Relaxed point defects in Sr5Pt2Zn5 (C2/m)

Each is one defect in a periodic cell, named by the atoms that it adds and removes. Nearby atoms may have rearranged, and its site needn't be the most stable one. Unless it was free, the lattice is the bulk crystal's, which may come from another functional.

One interstitial H atom (HPt6Sr15Zn15), relaxed in r2SCAN with the lattice free:
37
Lattice="-8.1662 6.4841 -0.0343 16.3323 0 0.0685 -8.7367 0 -9.2961" pbc="T T T"
Sr -8.762 4.34 -9.282
Sr -0.596 2.178 -9.247
Sr -0.596 6.483 -9.247
Zn 1.588 0.022 -7.755
Zn -6.584 2.163 -7.823
Zn 1.593 4.327 -7.745
Sr -3.906 0.002 -7.58
Sr -3.91 4.334 -7.592
Sr 4.263 2.176 -7.475
Pt -8.949 2.166 -6.87
Pt -0.775 0.046 -6.828
Pt -0.772 4.309 -6.821
Zn -10.126 4.357 -6.276
Zn -2.022 2.181 -6.186
Zn -1.973 6.467 -6.224
Sr 9.349 0.004 -5.355
Sr 1.204 2.173 -5.357
Sr -7.006 4.333 -5.442
Zn -4.394 2.227 -4.634
H 3.772 2.439 -4.599
Zn 3.772 4.294 -4.599
Zn -4.394 6.374 -4.634
Sr -1.805 0.004 -3.843
Sr 6.341 2.173 -3.842
Sr -1.781 4.333 -3.825
Zn 9.567 2.181 -3.013
Zn 1.339 4.357 -2.991
Zn -6.815 6.467 -3.043
Pt 8.32 0.046 -2.37
Pt 0.162 2.166 -2.397
Pt 8.317 4.309 -2.378
Sr 3.282 2.176 -1.724
Sr -4.877 4.334 -1.675
Sr 11.451 0.002 -1.618
Zn 5.952 4.327 -1.454
Zn 5.957 0.022 -1.444
Zn -2.203 2.163 -1.444

One Zn vacancy (Pt10Sr25Zn24), relaxed in r2SCAN:
59
Lattice="-7.5834 0 9.2463 -16.3378 0 -0.0933 8.1689 -10.7876 0.0466" pbc="T T T"
Sr -16.337 0 -0.085
Sr -8.197 -6.472 -0.039
Sr -0.028 -4.316 0.007
Zn -5.997 -8.628 1.437
Zn -6.018 -4.32 1.421
Zn -14.166 -2.16 1.391
Zn -6.004 0 1.427
Zn 2.151 -6.467 1.467
Sr -11.494 -4.324 1.628
Sr -11.482 0 1.61
Sr 4.849 -8.638 1.727
Sr -3.325 -6.464 1.674
Sr -3.319 -2.15 1.68
Pt -8.375 0 2.347
Pt -8.348 -8.631 2.414
Pt -0.198 -6.465 2.429
Pt -8.367 -4.323 2.383
Pt -16.517 -2.157 2.368
Zn -1.421 -8.626 3.025
Zn -9.586 -6.49 3.033
Zn -9.59 -2.162 2.979
Zn -17.753 0 2.955
Zn -1.417 -4.298 3.08
Sr -6.416 -6.463 3.822
Sr -14.585 -4.325 3.776
Sr -6.426 -2.162 3.808
Sr -14.546 0 3.78
Sr 1.743 -8.625 3.854
Zn -3.783 -8.597 4.607
Zn -11.959 -6.481 4.599
Zn -3.79 -4.307 4.645
Zn -11.952 -2.191 4.56
Zn -3.806 0 4.594
Sr -9.321 -8.713 5.446
Sr -1.184 -6.468 5.432
Sr -9.353 -4.32 5.386
Sr -17.49 -2.074 5.4
Sr -9.354 0 5.364
Zn -14.3 -2.197 6.145
Zn -6.131 -8.59 6.192
Zn -14.363 -6.471 6.171
Zn -6.194 -4.317 6.217
Zn -6.168 0 6.201
Pt -15.406 0 6.715
Pt -7.423 -6.472 6.817
Pt -15.592 -4.316 6.77
Pt -7.411 -2.151 6.809
Pt 0.757 -8.636 6.855
Sr -12.479 -8.595 7.528
Sr -12.432 -4.334 7.545
Sr -20.648 -2.192 7.481
Sr -12.428 0 7.527
Sr -4.264 -6.454 7.591
Zn -17.94 -4.29 7.724
Zn -1.596 -8.634 7.814
Zn -9.771 -6.498 7.77
Zn -9.765 -2.153 7.768
Sr -7.595 -8.658 9.217
Sr -15.764 -2.13 9.171
